Relaxed crystal structures

SnTe2S6 (P-3), relaxed in r2SCAN+rVV10:
{"group": "P-3", "cell": {"a": 6.649, "c": 5.955}, "sites": [["Sn", "1a", 0, 0, 0], ["Te", "2d", "1/3", "2/3", 0.0248], ["S", "6g", 0.0553, 0.3387, 0.2536]]}

SnTe2S6 (R-3), relaxed in r2SCAN+rVV10:
{"group": "R-3", "cell": {"a": 6.618, "c": 18.37}, "sites": [["Sn", "3a", 0, 0, 0], ["Te", "6c", 0, 0, 0.3463], ["S", "18f", 0.0481, 0.3331, 0.0839]]}

SnTe2S6 (R-3), relaxed in r2SCAN+rVV10:
{"group": "R-3", "cell": {"a": 6.606, "c": 18.88}, "sites": [["Sn", "3a", 0, 0, 0], ["Te", "6c", 0, 0, 0.3228], ["S", "18f", 0.9529, 0.6649, 0.081]]}

SnTe2S6 (Pa-3), relaxed in r2SCAN+rVV10:
{"group": "Pa-3", "cell": {"a": 10.021}, "sites": [["Sn", "4a", 0, 0, 0], ["Te", "8c", 0.3459, 0.3459, 0.3459], ["S", "24d", 0.1049, 0.8821, 0.7993]]}
